Relaxed crystal structures

V3Se5 (P63/mmc), relaxed in r2SCAN+rVV10:
{"group": "P6_3/mmc", "cell": {"a": 3.46, "c": 31.075}, "sites": [["V", "2c", "1/3", "2/3", 0.25], ["V", "4f", "1/3", "2/3", 0.0567], ["Se", "2a", 0, 0, 0], ["Se", "4e", 0, 0, 0.2002], ["Se", "4f", "1/3", "2/3", 0.6024]]}

V3Se5 (C2/c), relaxed in r2SCAN+rVV10:
{"group": "C2/c", "cell": {"a": 6.19, "b": 17.562, "c": 11.824, "beta": 90.92}, "sites": [["V", "4e", 0, 0.2011, 0.25], ["V", "4a", 0, 0, 0], ["V", "8f", 0.0083, 0.1891, -0.0055], ["V", "8f", 0.0438, 0.4089, -0.0028], ["Se", "8f", 0.3331, -0.0045, 0.1285], ["Se", "8f", 0.3323, 0.2009, 0.1249], ["Se", "8f", 0.3409, 0.4039, 0.1345], ["Se", "8f", 0.321, 0.5991, 0.1228], ["Se", "8f", 0.351, 0.8006, 0.1129]]}

V3Se5 (C2/c), relaxed in r2SCAN+rVV10:
{"group": "C2/c", "cell": {"a": 12.038, "b": 6.248, "c": 9.156, "beta": 110.64}, "sites": [["V", "4a", 0, 0, 0], ["V", "8f", 0.3908, 0.0293, 0.7952], ["Se", "8f", 0.0983, 0.3316, 0.456], ["Se", "8f", 0.2977, 0.3451, 0.8527], ["Se", "4e", 0, 0.8129, 0.25]]}

V3Se5 (P21/m), relaxed in r2SCAN+rVV10:
{"group": "P2_1/m", "cell": {"a": 6.151, "b": 17.594, "c": 6.415, "beta": 109.17}, "sites": [["V", "2e", 0.1981, 0.25, 0.4979], ["V", "2e", 0.7066, 0.25, 0.0152], ["V", "4f", 0.2373, 0.646, 0.5302], ["V", "4f", 0.2489, 0.034, 0.5165], ["Se", "2e", 0.4855, 0.25, 0.2598], ["Se", "2e", 0.973, 0.25, 0.7385], ["Se", "4f", 0.0006, 0.0533, 0.7467], ["Se", "4f", 0.0028, 0.6485, 0.7721], ["Se", "4f", 0.4824, 0.05, 0.2447], ["Se", "4f", 0.489, 0.152, 0.7114]]}

V3Se5 (P-1), relaxed in r2SCAN+rVV10:
{"group": "P-1", "cell": {"a": 6.152, "b": 9.341, "c": 6.953, "alpha": 94.57, "beta": 117.62, "gamma": 109.46}, "sites": [["V", "1h", 0.5, 0.5, 0.5], ["V", "1a", 0, 0, 0], ["V", "2i", 0.218, 0.3916, 0.9888], ["V", "2i", 0.4503, 0.8181, 0.9985], ["Se", "2i", 0.4834, 0.0418, 0.2567], ["Se", "2i", 0.6935, 0.4466, 0.2623], ["Se", "2i", 0.9081, 0.8597, 0.2682], ["Se", "2i", 0.0711, 0.2481, 0.2362], ["Se", "2i", 0.2824, 0.6454, 0.2249]]}

V3Se5 (C2/m), relaxed in r2SCAN+rVV10:
{"group": "C2/m", "cell": {"a": 12.138, "b": 7.186, "c": 29.497, "beta": 88.85}, "sites": [["V", "4g", 0, 0.2157, 0], ["V", "4i", 0.2273, 0, -0.0045], ["V", "4i", 0.2504, 0, 0.0999], ["V", "8j", 0.5006, 0.2158, 0.1997], ["V", "4i", 0.2732, 0, 0.2038], ["V", "4i", 0.728, 0, 0.1954], ["V", "4i", 0.7499, 0, 0.2992], ["V", "8j", -0.0015, 0.2196, 0.3993], ["V", "4i", 0.7657, 0, 0.4007], ["V", "4i", 0.2265, 0, 0.4024], ["Se", "4i", 0.9228, 0, 0.0572], ["Se", "4i", 0.4091, 0, 0.0413], ["Se", "8j", 0.1659, 0.2494, 0.05], ["Se", "4i", 0.5779, 0, 0.1425], ["Se", "4i", 0.0912, 0, 0.1581], ["Se", "8j", 0.3348, 0.2497, 0.1496], ["Se", "4i", 0.4228, 0, 0.2567], ["Se", "4i", 0.9102, 0, 0.2413], ["Se", "8j", 0.1665, 0.2497, 0.2494], ["Se", "4i", 0.0814, 0, 0.345], ["Se", "4i", 0.5879, 0, 0.355], ["Se", "8j", 0.3326, 0.2477, 0.3494], ["Se", "4i", 0.9163, 0, 0.4545], ["Se", "4i", 0.4104, 0, 0.4413], ["Se", "8j", 0.1627, 0.2525, 0.4494]]}

V3Se5 (P-1), relaxed in r2SCAN+rVV10:
{"group": "P-1", "cell": {"a": 7.052, "b": 15.573, "c": 6.881, "alpha": 115.39, "beta": 104.47, "gamma": 95.96}, "sites": [["V", "2i", 0.5589, 0.2131, -0.0001], ["V", "2i", 0.8262, 0.3858, 0.0025], ["V", "2i", -0.0013, 0.1938, 0.9811], ["V", "2i", 0.3836, 0.3948, 0.0248], ["V", "2i", 0.7616, 0.0068, 0.0011], ["V", "2i", 0.1978, 0.3015, 0.5074], ["Se", "2i", 0.8458, 0.1875, 0.2638], ["Se", "2i", 0.3335, 0.1806, 0.2195], ["Se", "2i", 0.674, 0.3889, 0.2892], ["Se", "2i", 0.1505, 0.3792, 0.247], ["Se", "2i", 0.459, 0.5839, 0.2474], ["Se", "2i", 0.9377, 0.5777, 0.2057], ["Se", "2i", 0.2831, 0.7896, 0.2811], ["Se", "2i", 0.7678, 0.7838, 0.2449], ["Se", "2i", 0.0667, 0.9872, 0.2601], ["Se", "2i", 0.5537, 0.9727, 0.226]]}

V3Se5 (C2/m), relaxed in r2SCAN+rVV10:
{"group": "C2/m", "cell": {"a": 19.936, "b": 3.559, "c": 12.306, "beta": 120.81}, "sites": [["V", "2a", 0, 0, 0], ["V", "2c", 0, 0, 0.5], ["V", "4i", 0.5068, 0, 0.7837], ["V", "4i", 0.3211, 0, 0.5959], ["Se", "4i", 0.905, 0, 0.0796], ["Se", "4i", 0.4209, 0, 0.3403], ["Se", "4i", 0.9191, 0, 0.6071], ["Se", "4i", 0.4103, 0, 0.8478], ["Se", "4i", 0.7462, 0, 0.6312]]}

V3Se5 (C2/m), relaxed in r2SCAN+rVV10:
{"group": "I2/m", "cell": {"a": 19.224, "b": 7.196, "c": 18.549, "beta": 90.41}, "sites": [["V", "4i", 0.399, 0, 0.1995], ["V", "4i", 0.7988, 0, 0.4001], ["V", "8j", 0.1981, 0.216, 0.0999], ["V", "8j", 0.5986, 0.2196, 0.2993], ["V", "4h", 0, 0.2161, 0.5], ["V", "4i", 0.9385, 0, 0.857], ["V", "4i", 0.3336, 0, 0.0483], ["V", "4i", 0.7337, 0, 0.248], ["V", "4i", 0.1352, 0, 0.4483], ["V", "4i", 0.5383, 0, 0.65], ["Se", "4i", 0.7838, 0, 0.0012], ["Se", "4i", 0.1779, 0, 0.1991], ["Se", "4i", 0.5795, 0, 0.3993], ["Se", "4i", 0.9819, 0, 0.6012], ["Se", "4i", 0.3831, 0, 0.8014], ["Se", "4i", 0.0678, 0, 0.8795], ["Se", "4i", 0.4662, 0, 0.0805], ["Se", "4i", 0.8661, 0, 0.2819], ["Se", "4i", 0.2679, 0, 0.4807], ["Se", "4i", 0.669, 0, 0.683], ["Se", "8j", 0.9255, 0.2497, 0.9419], ["Se", "8j", 0.3235, 0.2497, 0.1413], ["Se", "8j", 0.7237, 0.2498, 0.3416], ["Se", "8j", 0.1252, 0.2497, 0.5419], ["Se", "8j", 0.5257, 0.2521, 0.7422]]}

V3Se5 (P-1), relaxed in r2SCAN+rVV10:
{"group": "P-1", "cell": {"a": 12.371, "b": 11.022, "c": 11.116, "alpha": 115.92, "beta": 73.31, "gamma": 107.36}, "sites": [["V", "2i", 0.7994, 0.6024, 0.4036], ["V", "2i", 0.6014, 0.1986, 0.8004], ["V", "2i", 0.2867, 0.8572, 0.6451], ["V", "2i", 0.0888, 0.4559, 0.0413], ["V", "2i", 0.8895, 0.0586, 0.4393], ["V", "2i", 0.6884, 0.6563, 0.8446], ["V", "2i", 0.4866, 0.2587, 0.245], ["V", "2i", 0.0231, 0.7584, 0.7426], ["V", "2i", 0.8236, 0.3467, 0.1343], ["V", "2i", 0.6194, 0.954, 0.5259], ["V", "2i", 0.418, 0.5542, 0.9255], ["V", "2i", 0.2115, 0.1525, 0.3249], ["Se", "2i", 0.2604, 0.0895, 0.6979], ["Se", "2i", 0.0622, 0.6897, 0.093], ["Se", "2i", 0.8636, 0.2884, 0.4887], ["Se", "2i", 0.6624, 0.8876, 0.895], ["Se", "2i", 0.46, 0.49, 0.2969], ["Se", "2i", 0.8705, 0.7546, 0.9511], ["Se", "2i", 0.6718, 0.3605, 0.3539], ["Se", "2i", 0.4735, 0.9582, 0.7501], ["Se", "2i", 0.2732, 0.5613, 0.1497], ["Se", "2i", 0.0714, 0.1596, 0.5535], ["Se", "2i", 0.1682, 0.8851, 0.8801], ["Se", "2i", 0.9709, 0.4813, 0.2776], ["Se", "2i", 0.7694, 0.0747, 0.673], ["Se", "2i", 0.567, 0.6762, 0.0754], ["Se", "2i", 0.365, 0.2737, 0.4739], ["Se", "2i", 0.968, 0.9711, 0.7768], ["Se", "2i", 0.7675, 0.57, 0.1745], ["Se", "2i", 0.5675, 0.1749, 0.5743], ["Se", "2i", 0.3648, 0.7745, 0.9718], ["Se", "2i", 0.164, 0.3748, 0.3722]]}

V3Se5 (C2/m), relaxed in r2SCAN+rVV10:
{"group": "C2/m", "cell": {"a": 30.665, "b": 3.537, "c": 8.567, "beta": 135.96}, "sites": [["V", "2d", 0, 0.5, 0.5], ["V", "2a", 0, 0, 0], ["V", "4i", 0.4067, 0, 0.9882], ["V", "4i", 0.2067, 0, 0.0033], ["Se", "4i", 0.1181, 0, 0.2624], ["Se", "4i", 0.7085, 0, 0.2188], ["Se", "4i", 0.3189, 0, 0.2622], ["Se", "4i", 0.915, 0, 0.238], ["Se", "4i", 0.5216, 0, 0.2611]]}

V3Se5 (P-1), relaxed in r2SCAN+rVV10:
{"group": "P-1", "cell": {"a": 6.875, "b": 7.073, "c": 14.083, "alpha": 76.5, "beta": 88.3, "gamma": 73.66}, "sites": [["V", "2i", 0.0076, 0.2731, 0.4964], ["V", "2i", 0.1823, 0.5383, 0.3162], ["V", "2i", 0.2031, 0.0649, 0.3169], ["V", "2i", 0.2011, 0.7987, 0.7972], ["V", "2i", 0.3894, 0.3252, 0.088], ["V", "2i", 0.4121, 0.8708, 0.0864], ["Se", "2i", 0.0649, 0.391, 0.1869], ["Se", "2i", 0.0903, 0.8917, 0.1924], ["Se", "2i", 0.133, 0.909, 0.6109], ["Se", "2i", 0.1555, 0.402, 0.6194], ["Se", "2i", 0.2399, 0.1948, 0.973], ["Se", "2i", 0.2675, 0.6922, 0.9822], ["Se", "2i", 0.3249, 0.709, 0.4193], ["Se", "2i", 0.3521, 0.2094, 0.4253], ["Se", "2i", 0.469, -0.0078, 0.7819], ["Se", "2i", 0.4997, 0.487, 0.7931]]}
